Relaxed surfaces of Na2Nb4Mo2O17 (P321)

Miller indices refer to the conventional cell with roughly a = 5.6 Å, c = 13.3 Å. A slab's termination, or an adsorbate's site, needn't be the most stable one. Unless it was free, the lattice is the bulk crystal's, which may come from another functional.

A (0001) slab with OH added as an adsorbate (1 H, 2 Mo, 2 Na, 4 Nb and 18 O atoms, net moment 1 μB), relaxed in r2SCAN with the first 19 atoms held:
27
Lattice="5.5691 0 0 -2.7846 4.823 0 0 0 28.7352" pbc="T T F"
O 0 3.215 6.262
Mo 0 3.215 7.946
O 0.447 1.572 8.532
O -1.646 3.65 8.532
O 1.199 4.424 8.532
Na 2.785 1.608 8.983
Nb 0 0 10.012
O 1.564 0.579 10.815
O 4.285 1.065 10.815
O 2.504 3.179 10.815
Nb 2.785 1.608 12.134
O 3.07 0 13.118
O 1.249 2.164 13.118
O -1.535 2.659 13.118
Nb 0 3.215 14.101
O -0.28 1.644 15.421
O 1.501 3.758 15.421
O -1.22 4.244 15.421
Nb 0 0 16.223
Na -0.079 3.29 17.331
O 4.023 0.51 17.667
O 1.287 1.011 17.701
O 3.229 3.199 17.699
Mo 2.422 1.949 18.691
O 1.345 2.95 19.57
H 3.748 0.219 19.965
O 3.327 1.087 20.088

A (0001) slab with OH added as an adsorbate (1 H, 2 Mo, 2 Na, 4 Nb and 18 O atoms, net moment 1 μB), relaxed in r2SCAN with the first 19 atoms held:
27
Lattice="5.5691 0 0 -2.7846 4.823 0 0 0 28.7352" pbc="T T F"
O 0 3.215 6.262
Mo 0 3.215 7.946
O 0.447 1.572 8.532
O -1.646 3.65 8.532
O 1.199 4.424 8.532
Na 2.785 1.608 8.983
Nb 0 0 10.012
O 1.564 0.579 10.815
O 4.285 1.065 10.815
O 2.504 3.179 10.815
Nb 2.785 1.608 12.134
O 3.07 0 13.118
O 1.249 2.164 13.118
O -1.535 2.659 13.118
Nb 0 3.215 14.101
O -0.28 1.644 15.421
O 1.501 3.758 15.421
O -1.22 4.244 15.421
Nb 0 0 16.223
Na -0.101 3.291 17.378
O 3.875 0.61 17.568
O 1.172 0.941 17.744
O 3.2 3.253 17.717
Mo 2.474 1.852 18.564
O 1.143 2.938 19.422
O 3.336 1.16 19.88
H 1.328 3.759 19.899

A (0001) slab with OH added as an adsorbate (1 H, 2 Mo, 2 Na, 4 Nb and 18 O atoms, net moment 1 μB), relaxed in r2SCAN with the first 19 atoms held:
27
Lattice="5.5691 0 0 -2.7846 4.823 0 0 0 28.7352" pbc="T T F"
O 0 3.215 6.262
Mo 0 3.215 7.946
O 0.447 1.572 8.532
O -1.646 3.65 8.532
O 1.199 4.424 8.532
Na 2.785 1.608 8.983
Nb 0 0 10.012
O 1.564 0.579 10.815
O 4.285 1.065 10.815
O 2.504 3.179 10.815
Nb 2.785 1.608 12.134
O 3.07 0 13.118
O 1.249 2.164 13.118
O -1.535 2.659 13.118
Nb 0 3.215 14.101
O -0.28 1.644 15.421
O 1.501 3.758 15.421
O -1.22 4.244 15.421
Nb 0 0 16.223
Na -0.037 3.207 17.25
O 3.954 0.469 17.726
O 1.139 1.093 17.718
O 3.251 3.237 17.669
Mo 2.726 1.658 18.345
O 1.02 3.397 19.248
H 1.444 3.936 19.936
O 2.834 1.586 20.041

A (0001) slab (2 Mo, 2 Na, 4 Nb and 17 O atoms), relaxed in HSE06+D4 with the first 19 atoms held:
25
Lattice="5.5691 0 0 -2.7846 4.823 0 0 0 28.7352" pbc="T T F"
O 0 3.215 6.262
Mo 0 3.215 7.946
O 0.447 1.572 8.532
O -1.646 3.65 8.532
O 1.199 4.424 8.532
Na 2.785 1.608 8.983
Nb 0 0 10.012
O 1.564 0.579 10.815
O 4.285 1.065 10.815
O 2.504 3.179 10.815
Nb 2.785 1.608 12.134
O 3.07 0 13.118
O 1.249 2.164 13.118
O -1.535 2.659 13.118
Nb 0 3.215 14.101
O -0.28 1.644 15.421
O 1.501 3.758 15.421
O -1.22 4.244 15.421
Nb 0 0 16.223
Na 0 3.215 17.242
O 3.989 0.419 17.684
O 1.153 1.158 17.684
O 3.211 3.245 17.684
Mo 2.785 1.608 18.259
O 2.785 1.608 19.929
